Relaxed structures from a DFT study of one NH3 molecule in phosphosilicate glass with one P to eight Si (modelled as Si32P4O74)

They can include metastable forms, forms that only their symmetry keeps from distorting, and reference structures, such as a clean host or a free molecule. Many lattices were held, and may come from another functional. Learned potentials proposed many of the starting structures, and made any amorphous part.

A cell of the film with one added NH3 (3 H, 1 N, 74 O, 4 P and 32 Si atoms), relaxed in r2SCAN+rVV10:
114
Lattice="12.0731 -0.0934 -0.0073 -0.094 11.4388 0.0469 -0.0072 0.0464 11.8446" pbc="T T T"
O 2.984 1.023 0.066
O 0.323 0.753 0.182
Si 4.068 5.981 0.239
O 5.515 1.597 0.34
O 9.902 11.05 0.427
Si 7.086 1.338 0.48
O 1.402 3.104 0.509
O 7.54 4.831 0.515
Si 8.563 10.166 0.465
O 7.287 11.166 0.559
Si 1.611 1.511 0.721
O 4.098 9.891 0.723
O 9.893 2.758 0.819
Si 1.442 4.68 0.761
P 6.934 6.111 0.84
O 2.989 5.107 1.085
O 5.4 6.055 1.194
O 8.617 9.232 1.789
O 7.57 2.068 1.851
O 0.537 4.974 2.085
O 7.587 6.804 2.095
O 0.316 7.521 2.123
O 6.067 8.854 2.123
Si 9.07 2.562 2.212
Si 4.67 9.631 2.193
O 1.687 1.123 2.28
Si 7.519 8.374 2.595
P 0.213 6.302 2.909
O 3.645 8.704 3.045
O 4.899 11.042 2.986
O 9.674 1.381 3.124
O 9.161 3.907 3.11
H 3.364 4.905 3.253
O 10.846 5.901 3.461
Si 1.178 0.305 3.554
O 11.588 11.302 3.625
O 1.828 10.359 3.835
O 1.112 6.161 4.145
Si 10.309 0.404 4.218
H 2.323 4.061 4.204
Si 10.128 4.628 4.178
N 3.083 4.747 4.229
O 7.742 8.542 4.187
Si 2.874 9.268 4.371
Si 5.085 11.112 4.6
O 1.563 1.361 4.728
H 3.887 4.338 4.715
O 9.221 10.644 4.658
O 11.275 3.611 4.754
O 4.796 1.206 5.019
O 6.602 10.795 5.009
Si 2.491 6.426 5.093
O 4.174 6.7 5.234
O 2.177 8.081 5.174
Si 7.92 9.852 5.162
O 4.009 10.085 5.246
O 9.259 5.119 5.46
O 10.642 1.202 5.595
Si 11.205 2.638 6.069
O 5.112 3.35 6.185
Si 1.681 1.476 6.309
P 4.679 1.862 6.435
O 2.023 5.755 6.52
O 6.131 5.678 6.638
Si 5.032 6.869 6.582
O 3.152 2.034 6.695
O 5.858 8.228 6.733
O 8.061 9.462 6.737
O 0.571 2.529 6.797
O 7.633 3.578 6.916
Si 9.031 4.391 6.898
O 1.415 11.397 6.953
O 10.216 3.317 7.14
Si 6.167 4.169 7.173
O 5.426 1.217 7.503
Si 6.88 8.964 7.745
O 4.031 6.778 7.861
Si 2.674 5.895 7.99
O 9.025 5.445 8.112
O 3.445 10.596 8.074
O 6.08 10.177 8.447
P 1.962 10.989 8.367
O 3.107 4.448 8.581
O 5.717 4.097 8.715
O 1.218 9.652 8.694
O 7.421 8.004 8.939
O 1.7 6.599 9.045
Si 4.679 10.468 9.166
O 1.89 0.609 9.318
O 11.327 5.577 9.347
Si 4.349 4.157 9.585
Si 9.74 5.406 9.566
O 4.823 0.276 10.109
Si 0.467 6.442 10.063
O 4.258 9.174 10.064
Si 0.607 9.427 10.227
O 4.065 2.785 10.318
O 9.501 3.989 10.28
O 10.449 1.5 10.432
O 9.189 6.691 10.385
Si 8.028 7.808 10.425
O -0.006 7.951 10.391
O 11.496 10.412 10.351
O 4.456 5.346 10.684
O 8.481 9.247 10.998
Si 4.32 1.419 11.113
O 7.932 2.008 11.086
Si 9.44 2.61 11.096
Si 11.112 0.23 11.204
O 1.873 9.553 11.231
O 0.918 5.586 11.355
Si 3.395 9.034 11.422
O 6.925 7.233 11.518
O 3.432 7.481 11.854

A cell of the film with one added NH3 (3 H, 1 N, 74 O, 4 P and 32 Si atoms), relaxed in r2SCAN+rVV10:
114
Lattice="12.0731 -0.0934 -0.0073 -0.094 11.4388 0.0469 -0.0072 0.0464 11.8446" pbc="T T T"
O 3.533 7.399 0.047
O 3.042 1.06 0.092
O 0.375 0.68 0.166
O 7.615 4.717 0.249
Si 4.164 5.932 0.164
O 5.6 1.626 0.35
O 1.361 3.106 0.372
O 9.948 10.947 0.446
Si 7.179 1.359 0.496
Si 8.57 10.09 0.538
P 7.057 6.025 0.565
O 7.359 11.188 0.6
Si 1.622 1.532 0.671
O 10.011 2.788 0.749
Si 1.517 4.634 0.805
O 3.989 9.874 0.8
O 3.09 5.003 0.929
O 5.544 5.957 1.058
O 7.841 6.786 1.67
O 7.71 2.137 1.839
O 8.556 9.164 1.847
O 6.08 8.786 1.947
Si 9.221 2.644 2.162
Si 4.727 9.588 2.185
O 1.65 1.294 2.261
O 0.835 4.831 2.285
O 0.878 7.405 2.411
Si 7.439 8.157 2.603
O 4.977 11.017 2.934
O 9.421 4.039 2.997
O 9.834 1.512 3.127
H 5.932 6.044 3.071
P 0.646 6.153 3.111
O 3.809 8.666 3.192
Si 1.221 0.356 3.477
O 1.929 10.409 3.549
N 6.328 6.798 3.634
O 11.648 11.288 3.592
O 11.268 5.893 3.685
H 5.524 7.261 4.064
Si 10.39 0.448 4.186
Si 10.358 4.621 4.178
O 7.826 8.611 4.153
O 1.636 5.903 4.321
Si 2.9 9.41 4.324
H 6.883 6.385 4.386
Si 5.125 11.191 4.538
O 9.235 10.751 4.586
O 1.645 1.273 4.735
O 11.41 3.534 4.769
O 4.868 1.304 4.894
O 6.618 10.836 4.974
Si 7.96 9.923 5.081
O 2.083 8.357 5.243
O 3.973 10.261 5.228
O 9.407 5.105 5.408
O 4.022 6.672 5.467
Si 2.384 6.784 5.464
O 10.75 1.153 5.606
Si 11.31 2.58 6.09
O 5.187 3.374 6.152
Si 1.782 1.433 6.305
P 4.768 1.882 6.347
O 3.248 2.006 6.672
O 6.123 5.708 6.685
Si 5.029 6.891 6.746
O 5.868 8.25 6.726
O 8.081 9.544 6.665
O 0.67 2.473 6.824
O 7.715 3.656 6.849
Si 9.152 4.395 6.856
O 1.865 6.177 6.871
O 1.511 11.36 6.968
O 10.293 3.282 7.121
Si 6.229 4.166 7.146
O 5.538 1.175 7.361
Si 6.946 9.016 7.692
O 9.192 5.468 8.048
O 4.091 6.868 8.062
O 3.517 10.543 8.114
Si 2.725 5.997 8.239
P 2.031 10.941 8.384
O 3.197 4.47 8.509
O 6.136 10.162 8.484
O 5.8 4.024 8.686
O 1.27 9.599 8.683
O 7.593 8.038 8.809
Si 4.743 10.455 9.22
O 1.95 0.541 9.352
O 11.464 5.534 9.385
Si 4.426 4.127 9.538
Si 9.856 5.391 9.527
O 1.891 6.543 9.481
O 4.884 0.292 10.126
O 4.328 9.18 10.141
O 9.584 3.947 10.177
Si 0.622 9.399 10.208
O 4.11 2.784 10.308
Si 0.479 6.436 10.254
O 9.297 6.692 10.321
Si 8.108 7.795 10.323
O 11.523 10.391 10.312
O 10.488 1.437 10.429
O -0.05 7.951 10.396
O 4.538 5.362 10.575
Si 9.51 2.596 11.046
O 8.46 9.196 11.036
Si 4.388 1.436 11.14
O 8.002 2.004 11.075
Si 11.132 0.167 11.218
O 6.908 7.079 11.202
O 1.883 9.464 11.219
Si 3.411 8.992 11.457
O 0.736 5.666 11.643

A cell of the film with one added NH3 (3 H, 1 N, 74 O, 4 P and 32 Si atoms), relaxed in r2SCAN+rVV10:
114
Lattice="12.0731 -0.0934 -0.0073 -0.094 11.4388 0.0469 -0.0072 0.0464 11.8446" pbc="T T T"
O 3.351 7.383 0.043
O 0.304 0.609 0.138
O 2.963 1.042 0.165
Si 3.999 5.922 0.184
O 5.505 1.746 0.273
O 9.799 11.048 0.28
Si 7.069 1.43 0.422
O 1.228 3.04 0.361
O 7.467 4.763 0.413
Si 8.429 10.202 0.369
O 7.189 11.246 0.444
Si 1.513 1.48 0.698
O 9.961 2.671 0.817
Si 1.367 4.578 0.752
P 6.856 6.042 0.757
O 4.021 9.827 0.834
O 2.919 4.978 0.922
O 5.331 5.965 1.126
O 8.521 9.345 1.721
O 7.603 2.103 1.813
O 7.543 6.726 1.977
O 6.127 8.725 1.982
Si 9.119 2.525 2.201
O 0.648 4.777 2.217
Si 4.778 9.521 2.221
O 1.446 1.24 2.287
O 0.451 7.334 2.447
H 10.002 7.303 2.6
Si 7.631 8.291 2.609
O 5.021 10.959 2.984
O 9.365 3.894 3.062
P 0.496 6.042 3.119
O 9.624 1.344 3.181
O 3.749 8.657 3.166
N 9.39 7.716 3.307
Si 1.042 0.277 3.495
O 1.814 10.37 3.548
H 9.886 8.543 3.648
O 11.473 11.15 3.623
O 11.24 5.643 3.889
H 9.319 7.062 4.087
Si 10.194 0.269 4.221
O 1.655 5.864 4.164
O 7.282 8.665 4.198
Si 10.274 4.389 4.296
Si 2.833 9.382 4.29
O 9.068 10.503 4.547
Si 5.024 11.21 4.583
O 1.388 1.204 4.767
O 4.673 1.316 4.891
O 11.252 3.25 4.885
O 2.012 8.298 5.175
Si 7.698 9.893 5.164
O 3.865 10.253 5.219
O 6.501 10.988 5.174
O 3.977 6.621 5.383
Si 2.352 6.728 5.363
O 9.324 4.936 5.496
O 10.481 0.916 5.687
Si 11.072 2.321 6.215
O 4.976 3.395 6.164
Si 1.603 1.318 6.333
P 4.553 1.902 6.343
O 3.023 2.026 6.632
O 6.045 5.695 6.694
O 1.776 6.104 6.747
Si 4.937 6.864 6.679
O 7.945 9.456 6.717
O 5.705 8.263 6.758
O 7.516 3.557 6.873
Si 8.974 4.238 6.933
O 1.474 11.214 6.937
O 0.418 2.206 6.963
Si 6.055 4.151 7.149
O 10.058 3.069 7.217
O 5.298 1.193 7.374
Si 6.789 8.962 7.75
O 3.964 6.82 7.98
O 9.011 5.326 8.112
O 3.467 10.466 8.131
Si 2.588 5.98 8.154
P 1.981 10.853 8.373
O 3.016 4.46 8.515
O 6.072 10.174 8.536
O 5.619 4.019 8.692
O 1.229 9.518 8.717
O 7.347 7.932 8.871
O 1.873 0.49 9.301
O 11.317 5.657 9.302
Si 4.667 10.437 9.263
O 1.742 6.58 9.367
Si 4.245 4.126 9.542
Si 9.738 5.412 9.557
O 4.757 0.287 10.151
Si 0.376 6.452 10.207
O 4.273 9.154 10.181
Si 0.581 9.405 10.249
O 3.895 2.772 10.287
O 9.603 4.024 10.343
O 9.144 6.704 10.334
O 11.459 10.389 10.255
O 10.488 1.518 10.375
Si 7.929 7.772 10.374
O 11.986 7.872 10.505
O 4.387 5.348 10.595
O 8.321 9.233 10.939
O 7.966 2.069 11.048
Si 11.074 0.196 11.123
Si 4.256 1.455 11.135
Si 9.493 2.611 11.087
O 1.84 9.541 11.26
O 6.825 7.144 11.416
O 0.616 5.578 11.539
Si 3.353 8.997 11.503

A cell of the film with one added NH3 (3 H, 1 N, 74 O, 4 P and 32 Si atoms), relaxed in r2SCAN+rVV10:
114
Lattice="11.4814 -0.0971 -0.2241 -0.0976 11.6864 0.1578 -0.2229 0.1594 11.5289" pbc="T T T"
O 10.409 3.478 -0.093
Si 5.192 1.064 -0.03
O 9.028 8.413 0.038
Si 3.483 8.148 0.078
O 7.827 3.586 0.314
Si 11.276 2.248 0.453
Si 9.217 4.4 0.504
O 10.252 0.985 0.661
O 4.262 6.988 0.931
O 2.222 0.108 1.015
P 5.838 6.949 0.983
O 8.365 10.892 0.958
O 3.103 9.343 1.07
O 1.507 4.946 1.246
O 0.36 8.229 1.289
O 6.426 8.247 1.339
O 5.488 1.069 1.559
O 10.673 10.419 1.558
P 9.585 11.522 1.737
O 6.193 5.79 1.917
O 9.525 4.782 2.026
Si 2.648 10.533 2.042
O 0.468 2.76 2.112
P 1.498 3.955 2.309
Si 0.067 9.314 2.438
O 2.842 3.19 2.534
O 9.363 0.242 2.936
Si 5.069 0.437 2.99
O 1.44 9.982 2.963
O 3.861 10.964 2.986
O 5.33 3.962 3.13
H 7.47 7.586 3.254
O 10.754 8.524 3.398
Si 4.058 3.161 3.647
Si 9.247 4.846 3.614
Si 6.243 5.297 3.574
O 1.075 4.527 3.711
O 4.44 1.614 3.908
O 7.692 4.621 3.889
N 6.82 7.166 3.923
H 6.006 7.786 3.931
O 6.216 11.396 3.865
O 9.65 6.311 4.182
O 10.173 3.73 4.326
Si 10.636 7.499 4.63
Si 0.267 3.751 4.905
H 7.198 7.203 4.874
O 0.811 2.228 4.978
O 3.456 3.881 4.967
O 5.461 5.546 5.038
O 3.082 6.583 5.234
O 7.945 9.9 5.236
Si 7.011 11.226 5.237
O 0.55 6.993 5.347
O 7.843 0.911 5.448
Si 3.988 5.281 5.614
O 10.027 8.361 5.843
O 2.005 9.005 5.939
O 10.368 0.965 5.999
Si 1.945 7.387 6.062
Si 0.479 1.291 6.266
O 1.143 11.569 6.273
O 0.498 4.431 6.362
Si 8.659 8.997 6.38
Si 8.915 1.418 6.519
O 5.989 11.021 6.504
O 7.688 7.74 6.746
O 3.59 10.953 6.743
O 8.721 2.996 6.76
Si 2.067 10.359 6.797
O 4.876 8.77 7.037
O 3.877 5.053 7.208
P 4.886 10.218 7.228
O 0.862 2.175 7.6
O 2.049 6.905 7.621
O 8.523 5.401 7.713
O 9.008 9.871 7.671
Si 0.545 3.763 7.861
O 8.738 0.708 7.978
Si 7.684 6.747 8.027
Si 8.983 3.897 8.079
Si 2.827 5.641 8.304
O 1.689 9.998 8.327
O 10.586 3.85 8.378
O 6.183 6.395 8.478
Si 9.443 11.086 8.632
O 11.041 11.342 8.58
O 1.718 4.511 8.692
O 5.045 10.7 8.705
O 8.423 7.558 9.207
O 8.094 3.317 9.31
Si 0.889 10.806 9.472
O 3.781 6.021 9.57
Si 5.38 5.835 9.756
O 1.972 0.259 9.881
O 5.73 4.284 9.99
Si 5.179 10.181 10.242
O 9.108 10.75 10.151
O 10.805 7.364 10.271
Si 6.925 3.296 10.439
O 4.227 8.895 10.448
O 6.718 9.853 10.515
Si 9.218 7.344 10.582
O 6.202 1.867 10.676
O 0.463 9.828 10.671
O 1.921 7.678 10.977
O 5.975 6.637 11.061
Si 2.087 1.177 11.204
O 3.527 1.934 11.188
O 0.786 2.149 11.205
O 8.85 5.91 11.181
Si 0.463 8.311 11.238
Si 8.148 10.012 11.209
O 4.698 11.368 11.204

A cell of the film with one added NH3 (3 H, 1 N, 74 O, 4 P and 32 Si atoms), relaxed in r2SCAN+rVV10:
114
Lattice="11.4814 -0.0971 -0.2241 -0.0976 11.6864 0.1578 -0.2229 0.1594 11.5289" pbc="T T T"
Si 5.26 0.987 -0.049
O 9.034 8.335 0.055
Si 11.302 2.203 0.303
O 7.846 3.51 0.284
H 3.469 5.201 0.253
O 10.27 0.942 0.42
Si 3.55 8.223 0.384
Si 9.236 4.322 0.456
H 4.812 4.425 0.8
O 8.311 10.904 0.813
O 2.167 0.16 1.012
O 1.636 4.793 1.167
P 6.004 7.209 1.17
O 4.426 7.185 1.318
O 6.551 8.561 1.262
O 3.139 9.469 1.285
O 0.338 8.349 1.449
O 5.526 1.006 1.551
O 10.559 10.499 1.636
P 9.48 11.617 1.588
O 0.482 2.653 1.999
O 9.535 4.606 1.996
P 1.516 3.816 2.242
Si 2.576 10.681 2.171
O 6.532 6.291 2.315
O 2.849 3.025 2.522
Si -0.022 9.451 2.562
O 9.171 0.543 2.683
O 5.283 4.076 2.809
Si 5.128 0.473 3.034
O 1.335 10.173 3.064
O 3.729 11.211 3.138
Si 4.115 3.209 3.546
Si 6.267 5.188 3.486
O 10.659 8.693 3.536
O 1.071 4.435 3.604
Si 9.252 4.809 3.561
O 4.71 1.771 3.924
O 7.688 4.565 3.886
O 6.187 11.322 3.922
O 9.645 6.311 3.97
O 10.171 3.743 4.346
Si 10.557 7.48 4.591
O 3.594 4.058 4.802
O 5.53 5.782 4.798
Si 0.273 3.741 4.857
O 0.796 2.215 4.963
O 3.077 6.717 5.05
O 0.524 6.997 5.186
O 7.958 9.776 5.215
Si 6.994 11.072 5.285
Si 4.06 5.492 5.443
O 7.799 0.762 5.554
O 1.883 9.062 5.825
Si 1.901 7.443 5.91
O 9.885 8.074 5.915
O 10.349 0.927 5.979
Si 0.447 1.309 6.275
O 0.578 4.477 6.26
O 1.155 11.616 6.317
Si 8.576 8.86 6.416
Si 8.903 1.337 6.564
O 5.999 10.75 6.552
O 3.591 10.903 6.674
O 8.712 2.924 6.764
Si 2.049 10.358 6.755
O 7.508 7.762 6.932
O 3.973 5.23 7.027
O 4.629 8.608 6.985
P 4.793 10.04 7.204
O 2.017 6.936 7.453
O 0.792 2.242 7.584
O 9.071 9.839 7.59
O 8.272 5.325 7.739
Si 0.561 3.858 7.78
O 8.811 0.645 8.037
Si 8.957 3.898 8.041
Si 2.893 5.743 8.143
O 10.584 4.026 8.245
Si 7.59 6.741 8.197
O 1.73 9.933 8.284
O 1.807 4.565 8.545
Si 9.499 10.985 8.623
O 11.1 11.249 8.611
O 4.904 10.485 8.697
O 6.18 6.565 8.911
O 8.674 7.467 9.173
O 8.228 3.196 9.322
O 3.774 6.146 9.419
Si 0.954 10.698 9.471
O 5.895 4.282 9.848
O 2.036 0.165 9.874
Si 5.255 5.781 10.079
O 9.179 10.571 10.124
Si 5.192 10.066 10.238
O 6.759 9.758 10.346
Si 6.992 3.244 10.37
O 10.925 7.252 10.503
O 6.226 1.837 10.642
Si 9.31 7.276 10.624
O 4.228 8.84 10.651
O 0.604 9.709 10.686
H 3.755 4.006 11.048
O 0.849 2.155 11.075
Si 2.116 1.135 11.155
O 3.581 1.861 11.166
O 8.844 5.858 11.197
Si 8.137 9.908 11.16
O 4.793 11.305 11.175
O 10.241 3.634 11.348
O 6.019 6.612 11.368
O 2.013 7.613 11.395
Si 0.537 8.276 11.437
N 4.097 4.871 11.477

A cell of the film with one added NH3 (3 H, 1 N, 74 O, 4 P and 32 Si atoms), relaxed in r2SCAN+rVV10:
114
Lattice="11.4814 -0.0971 -0.2241 -0.0976 11.6864 0.1578 -0.2229 0.1594 11.5289" pbc="T T T"
Si 5.204 1.067 -0.061
O 9.026 8.346 0.023
Si 3.508 8.179 0.228
O 7.819 3.52 0.303
Si 11.264 2.219 0.356
O 10.254 0.945 0.518
Si 9.206 4.346 0.464
O 8.366 10.851 0.941
O 2.254 0.2 1.074
P 5.878 7.088 1.108
O 3.084 9.422 1.13
O 1.401 4.963 1.197
O 4.308 7.092 1.18
O 6.465 8.417 1.297
O 0.403 8.275 1.406
O 5.45 1.162 1.533
O 10.676 10.448 1.586
P 9.576 11.551 1.679
O 0.422 2.736 2.037
O 9.518 4.698 1.991
Si 2.654 10.621 2.104
P 1.413 3.954 2.241
O 6.372 6.116 2.209
O 2.786 3.221 2.438
Si 0.077 9.386 2.523
O 9.352 0.39 2.833
O 5.3 3.9 2.903
Si 5.097 0.526 2.982
O 1.443 10.09 3.031
O 3.914 11.007 3.017
Si 3.991 3.189 3.535
Si 6.226 5.086 3.472
O 10.758 8.626 3.498
Si 9.259 4.842 3.572
H 6.337 8.964 3.587
O 1.026 4.489 3.66
O 6.294 11.632 3.842
O 4.364 1.671 3.879
O 7.694 4.61 3.877
O 9.681 6.316 4.068
O 10.139 3.725 4.327
H 4.919 9.386 4.282
N 5.91 9.232 4.48
Si 10.654 7.475 4.619
O 3.532 4.044 4.822
O 5.517 5.727 4.791
Si 0.235 3.728 4.875
O 0.763 2.203 4.964
O 3.153 6.734 5.14
H 5.969 8.444 5.131
O 0.606 6.965 5.233
O 8.205 9.913 5.244
Si 6.922 10.949 5.19
Si 4.061 5.439 5.481
O 7.745 0.679 5.555
O 10.075 8.166 5.943
O 1.946 9.044 5.899
O 10.323 0.901 5.999
Si 1.955 7.428 5.994
Si 0.419 1.279 6.268
O 0.518 4.446 6.296
O 1.142 11.589 6.299
Si 8.755 8.956 6.412
Si 8.835 1.279 6.525
O 6.02 10.793 6.597
O 8.672 2.882 6.743
O 3.596 10.922 6.734
O 7.659 7.803 6.799
Si 2.054 10.369 6.801
O 3.989 5.176 7.077
O 4.687 8.669 7.16
P 4.83 10.122 7.295
O 2.075 6.904 7.535
O 0.811 2.196 7.578
O 8.403 5.342 7.601
O 9.162 9.81 7.705
Si 0.544 3.797 7.801
O 8.767 0.65 8.039
Si 8.949 3.865 7.996
Si 7.729 6.753 8.029
Si 2.899 5.663 8.207
O 10.566 3.925 8.278
O 1.699 9.965 8.325
O 1.789 4.514 8.569
O 6.261 6.517 8.65
O 11.096 11.352 8.65
Si 9.503 11.046 8.667
O 4.946 10.639 8.763
O 8.649 7.467 9.144
O 8.107 3.32 9.284
O 3.813 6.018 9.515
Si 0.914 10.734 9.507
Si 5.398 5.868 9.835
O 2.02 0.15 9.952
O 5.755 4.31 9.996
O 9.173 10.678 10.182
Si 5.198 10.146 10.291
Si 6.933 3.28 10.4
O 6.757 9.824 10.447
O 10.883 7.218 10.465
O 6.197 1.855 10.612
Si 9.278 7.272 10.602
O 4.269 8.853 10.58
O 0.477 9.718 10.669
O 3.543 1.921 11.112
O 0.806 2.142 11.137
Si 2.106 1.169 11.194
O 8.775 5.864 11.171
O 1.98 7.632 11.154
Si 8.168 9.957 11.2
O 5.907 6.565 11.254
O 4.763 11.343 11.264
O 10.18 3.62 11.354
Si 0.507 8.255 11.363

A cell of the film with one added NH3 (3 H, 1 N, 74 O, 4 P and 32 Si atoms), relaxed in r2SCAN+rVV10:
114
Lattice="11.4814 -0.0971 -0.2241 -0.0976 11.6864 0.1578 -0.2229 0.1594 11.5289" pbc="T T T"
O 10.418 3.314 -0.086
Si 5.187 1.033 0.012
O 8.787 8.191 -0.025
Si 11.31 2.058 0.341
O 7.834 3.473 0.325
O 10.406 0.695 0.518
Si 9.226 4.271 0.452
O 2.019 7.831 0.525
Si 3.516 8.387 0.725
O 8.367 10.751 0.82
O 2.142 0.087 1.004
O -0.042 9.501 1.032
O 1.704 4.636 1.089
P 5.923 7.175 1.168
O 6.42 8.553 1.164
O 4.362 7.143 1.382
P 9.341 0.049 1.514
O 5.42 1.004 1.617
O 3.417 9.609 1.753
O 9.513 4.797 1.931
O 0.549 2.535 1.994
P 1.559 3.731 2.222
O 8.577 1.031 2.262
O 6.533 6.356 2.335
Si 11.289 9.675 2.389
Si 2.542 10.822 2.364
O 2.862 2.971 2.645
O 10.12 10.797 2.578
O 5.184 4.221 2.808
Si 5.062 0.59 3.148
O 10.887 8.3 3.083
O 1.22 10.329 3.154
O 3.505 11.579 3.385
O 1.03 4.41 3.535
Si 9.211 4.81 3.514
Si 6.237 5.236 3.498
Si 4.134 3.297 3.625
O 7.654 4.55 3.811
O 4.888 1.938 4.024
O 6.016 11.291 4.031
O 9.622 6.253 4.099
O 10.112 3.658 4.186
Si 10.668 7.428 4.423
O 0.712 2.151 4.806
Si 0.202 3.683 4.757
O 3.619 4.079 4.926
O 5.596 5.777 4.884
O 3.153 6.692 5.029
O 0.566 6.91 5.173
O 7.871 9.798 5.193
Si 6.909 11.088 5.349
O 7.78 0.773 5.52
O 10.073 8.41 5.543
Si 4.124 5.507 5.566
O 1.959 8.996 5.686
O 10.337 0.767 5.883
Si 1.955 7.38 5.868
O 1.191 11.547 6.016
Si 0.435 1.196 6.088
O 0.44 4.345 6.206
Si 8.722 8.906 6.25
Si 8.934 1.258 6.524
Si 2.111 10.342 6.531
O 3.67 10.845 6.531
O 6.061 10.801 6.735
O 8.853 2.845 6.776
O 7.884 7.628 6.781
O 4.772 8.594 7.035
O 4.026 5.355 7.153
P 4.812 10.036 7.252
O 0.821 2.054 7.426
O 2.043 6.907 7.411
O 9.173 9.798 7.5
Si 0.639 3.663 7.686
O 8.516 5.232 7.74
O 8.804 0.566 7.995
Si 9.092 3.766 8.091
Si 7.982 6.712 8.105
O 1.766 10.031 8.063
O 10.726 3.826 8.322
O 1.978 4.282 8.315
Si 2.836 5.738 8.322
Si 9.504 10.918 8.593
O 11.09 11.253 8.617
O 4.698 10.466 8.754
O 6.561 6.671 8.867
O 9.091 7.4 9.09
O 8.219 3.145 9.334
Si 0.98 10.646 9.306
O 4.007 6.073 9.497
H 0.639 6.197 9.46
N 1.617 6.261 9.744
O 5.931 4.344 9.915
Si 5.554 5.909 9.872
H 1.806 7.241 9.945
O 9.101 10.431 10.057
O 1.933 11.694 10.075
O 0.638 9.348 10.18
O 6.624 9.769 10.322
Si 5.044 10.088 10.305
Si 6.985 3.235 10.408
H 1.718 5.738 10.624
O 6.154 1.874 10.686
Si 9.326 7.194 10.674
O 3.998 8.947 10.833
O 0.783 2.028 11.026
O 8.838 5.703 11.004
Si 2.086 1.057 11.143
O 10.891 7.25 11.064
Si 8.032 9.831 11.114
O 3.504 1.849 11.176
O 4.758 11.351 11.231
O 5.904 6.506 11.392
Si 0.385 8.59 11.558

A cell of the film with one added NH3 (3 H, 1 N, 74 O, 4 P and 32 Si atoms), relaxed in r2SCAN+rVV10:
114
Lattice="11.4814 -0.0971 -0.2241 -0.0976 11.6864 0.1578 -0.2229 0.1594 11.5289" pbc="T T T"
O 9.074 8.234 -0.04
Si 11.276 2.17 0.301
O 7.774 3.396 0.25
Si 3.553 8.216 0.285
Si 9.149 4.25 0.416
O 10.277 0.873 0.451
O 8.414 10.744 0.863
O 2.174 0.225 1.025
P 5.922 7.107 1.139
O 6.622 8.386 1.072
O 3.112 9.533 1.056
O 1.431 4.878 1.165
O 5.474 1.027 1.345
O 4.373 7.241 1.335
O 0.468 8.252 1.436
O 10.737 10.402 1.568
P 9.613 11.458 1.584
O 0.436 2.661 1.987
O 9.417 4.58 1.956
Si 2.728 10.723 2.088
P 1.432 3.875 2.215
O 6.43 6.269 2.342
H 6.936 2.51 2.406
O 2.798 3.147 2.449
Si 0.183 9.384 2.539
O 9.337 0.309 2.733
Si 5.36 0.597 2.943
H 7.856 1.22 2.905
O 5.264 4.033 2.872
O 3.964 11.21 2.929
O 1.531 10.126 3.018
N 6.991 1.759 3.091
Si 4.027 3.186 3.526
Si 9.23 4.839 3.53
Si 6.207 5.175 3.527
O 10.863 8.657 3.536
O 1.012 4.421 3.622
O 4.52 1.711 3.855
O 7.67 4.625 3.91
O 9.686 6.334 3.9
O 6.153 11.146 3.913
H 7.118 2.172 4.014
O 10.118 3.744 4.318
Si 10.642 7.447 4.573
O 3.54 4.001 4.829
O 0.708 2.155 4.938
Si 0.219 3.695 4.851
O 5.504 5.72 4.875
O 3.072 6.642 5.136
O 8.042 9.71 5.133
Si 6.978 10.922 5.244
O 0.535 6.865 5.262
Si 4.033 5.402 5.507
O 7.746 0.631 5.578
O 9.972 8.071 5.889
O 1.831 8.959 5.872
O 10.315 0.804 5.957
Si 1.896 7.346 6
Si 0.415 1.22 6.243
O 0.53 4.385 6.278
O 1.167 11.551 6.279
Si 8.639 8.827 6.354
O 6.028 10.486 6.498
Si 8.877 1.222 6.556
O 3.612 10.764 6.606
O 8.684 2.817 6.715
Si 2.049 10.29 6.742
O 7.578 7.698 6.829
O 4.566 8.443 7.03
O 3.971 5.127 7.099
P 4.783 9.88 7.168
O 2.03 6.835 7.548
O 0.756 2.137 7.564
O 8.294 5.247 7.598
O 9.018 9.789 7.58
Si 0.532 3.747 7.786
Si 8.933 3.811 7.977
O 8.797 0.59 8.051
Si 7.721 6.687 8.076
O 10.546 3.907 8.242
Si 2.878 5.609 8.222
O 1.759 9.897 8.283
O 11.084 11.161 8.533
O 1.772 4.446 8.57
O 4.931 10.393 8.63
Si 9.487 10.922 8.612
O 6.304 6.571 8.835
O 8.816 7.35 9.071
O 8.122 3.22 9.255
O 3.796 5.955 9.528
Si 0.905 10.603 9.454
O 5.761 4.249 9.912
Si 5.37 5.809 9.899
O 9.207 10.533 10.126
O 1.833 11.754 10.075
Si 5.222 10.01 10.175
Si 6.904 3.189 10.321
O 6.8 9.754 10.305
O 6.164 1.767 10.449
O 10.951 7.04 10.575
Si 9.344 7.148 10.575
O 4.32 8.73 10.579
O 0.466 9.555 10.587
O 3.519 1.833 10.978
O 0.789 2.136 11.038
Si 2.065 1.123 11.121
O 8.723 5.765 11.111
Si 8.173 9.821 11.137
O 4.752 11.254 11.053
O 2.054 7.584 11.249
Si 4.953 1.117 11.309
O 10.151 3.553 11.33
O 5.785 6.342 11.407
Si 0.556 8.155 11.402
